Relaxed crystal structures

LiGaW2O8 (P2/c), relaxed in r2SCAN:
{"group": "P2/c", "cell": {"a": 9.298, "b": 5.665, "c": 4.884, "beta": 90.4}, "sites": [["Li", "2e", 0, 0.16, 0.25], ["Ga", "2f", 0.5, 0.168, 0.25], ["W", "4g", 0.2497, 0.316, 0.7428], ["O", "4g", 0.1277, 0.1203, 0.6008], ["O", "4g", 0.1523, 0.4005, 0.059], ["O", "4g", 0.3698, 0.3799, 0.4259], ["O", "4g", 0.386, 0.1186, 0.9104]]}

LiGaSi2O6 (P21/c), relaxed in r2SCAN:
{"group": "P2_1/c", "cell": {"a": 9.537, "b": 8.599, "c": 5.233, "beta": 110.11}, "sites": [["Li", "4e", 0.2487, 0.007, 0.2323], ["Ga", "4e", 0.2503, 0.6501, 0.2321], ["Si", "4e", 0.0482, 0.3406, 0.2756], ["Si", "4e", 0.5497, 0.8397, 0.2466], ["O", "4e", 0.8649, 0.332, 0.1616], ["O", "4e", 0.1154, 0.512, 0.3092], ["O", "4e", 0.1094, 0.2686, 0.5827], ["O", "4e", 0.3657, 0.8332, 0.1276], ["O", "4e", 0.6235, 0.0043, 0.3576], ["O", "4e", 0.6053, 0.718, 0.5008]]}

LiGaSiO4 (R3), relaxed in r2SCAN:
{"group": "R3", "cell": {"a": 13.641, "c": 9.082}, "sites": [["Li", "9b", 0.2118, 0.1903, 0.2494], ["Li", "9b", 0.7931, 0.8099, 0.7521], ["Ga", "9b", 0.0194, 0.2152, 0.084], ["Ga", "9b", 0.9862, 0.7904, 0.5839], ["Si", "9b", 0.0126, 0.2099, 0.4187], ["Si", "9b", 0.9834, 0.7874, 0.9184], ["O", "9b", 0.0733, 0.2034, 0.2662], ["O", "9b", 0.9273, 0.7964, 0.7635], ["O", "9b", 0.3456, 0.338, 0.2522], ["O", "9b", 0.6682, 0.6569, 0.7509], ["O", "9b", 0.2176, 0.1161, 0.4274], ["O", "9b", 0.793, 0.8748, 0.5622], ["O", "9b", 0.2134, 0.1224, 0.0594], ["O", "9b", 0.7852, 0.8889, 0.9281]]}

Li3GaAl2O6 (C2/m), relaxed in r2SCAN:
{"group": "C2/m", "cell": {"a": 4.911, "b": 8.507, "c": 5.025, "beta": 109.02}, "sites": [["Ga", "2b", 0, 0.5, 0], ["Al", "4g", 0, 0.1667, 0], ["Li", "2c", 0, 0, 0.5], ["Li", "4h", 0, 0.6678, 0.5], ["O", "4i", 0.2293, 0, 0.219], ["O", "8j", 0.2444, 0.3284, 0.2179]]}

LiGaB2O5 (Pna21), relaxed in r2SCAN:
{"group": "Pna2_1", "cell": {"a": 8.649, "b": 7.846, "c": 5.692}, "sites": [["Li", "4a", 0.4128, 0.4329, 0.58], ["Ga", "4a", 0.1967, 0.5555, 0.0226], ["B", "4a", 0.0093, 0.3166, 0.2263], ["B", "4a", 0.1502, 0.2393, 0.8549], ["O", "4a", 0.0642, 0.4769, 0.247], ["O", "4a", 0.1106, 0.7377, 0.8647], ["O", "4a", 0.0702, 0.2004, 0.063], ["O", "4a", 0.2465, 0.3755, 0.8284], ["O", "4a", 0.3711, 0.6212, 0.1819]]}

Li3Ga3(BO3)4 (I-43d), relaxed in r2SCAN:
{"group": "I-43d", "cell": {"a": 10.415}, "sites": [["Ga", "12a", 0.375, 0, 0.25], ["Li", "12b", 0.875, 0, 0.25], ["B", "16c", 0.2359, 0.2359, 0.2359], ["O", "48e", 0.2725, 0.1313, 0.3072]]}

Li3GaB2O6 (I-42d), relaxed in r2SCAN:
{"group": "I-42d", "cell": {"a": 4.253, "c": 22.123}, "sites": [["Ga", "4a", 0, 0, 0], ["B", "8c", 0, 0, 0.3385], ["Li", "4b", 0, 0, 0.5], ["Li", "8c", 0, 0, 0.1599], ["O", "8d", 0.6704, 0.25, 0.125], ["O", "16e", 0.2814, 0.1861, 0.0507]]}

LiGaB2O5 (P-1), relaxed in r2SCAN:
{"group": "P-1", "cell": {"a": 6.133, "b": 6.105, "c": 9.012, "alpha": 104.53, "beta": 89.09, "gamma": 91.44}, "sites": [["Ga", "2i", 0.3756, 0.2106, 0.3513], ["Li", "2i", 0.8754, 0.224, 0.3614], ["Ga", "2i", 0.1147, 0.3727, 0.1032], ["Li", "2i", 0.6097, 0.3611, 0.0993], ["B", "2i", 0.3436, 0.6846, 0.3614], ["B", "2i", 0.8429, 0.6772, 0.3557], ["B", "2i", 0.1597, 0.8784, 0.1675], ["B", "2i", 0.6668, 0.8838, 0.1712], ["O", "2i", 0.1186, 0.6882, 0.0549], ["O", "2i", 0.6549, 0.7072, 0.0442], ["O", "2i", 0.1157, 0.0946, 0.1722], ["O", "2i", 0.576, 0.0893, 0.1852], ["O", "2i", 0.3509, 0.4734, 0.2625], ["O", "2i", 0.8912, 0.4763, 0.2561], ["O", "2i", 0.268, 0.8617, 0.3026], ["O", "2i", 0.7727, 0.8611, 0.3034], ["O", "2i", 0.3966, 0.7299, 0.5082], ["O", "2i", 0.8583, 0.711, 0.5105]]}

LiGaB2O5 (P1), relaxed in r2SCAN:
{"group": "P1", "cell": {"a": 4.453, "b": 4.52, "c": 6.247, "alpha": 69.7, "beta": 100.58, "gamma": 89.76}, "sites": [["Ga", "1a", 0, 0, 0], ["Li", "1a", 0.5171, 0.5087, -0.0085], ["B", "1a", 0.1209, 0.3844, 0.2818], ["B", "1a", 0.4058, 0.1733, 0.7116], ["O", "1a", 0.2324, 0.2001, 0.1757], ["O", "1a", 0.8825, 0.6113, 0.1626], ["O", "1a", 0.2674, 0.3721, 0.496], ["O", "1a", 0.6679, 0.2643, 0.8183], ["O", "1a", 0.2674, 0.9117, 0.8312]]}
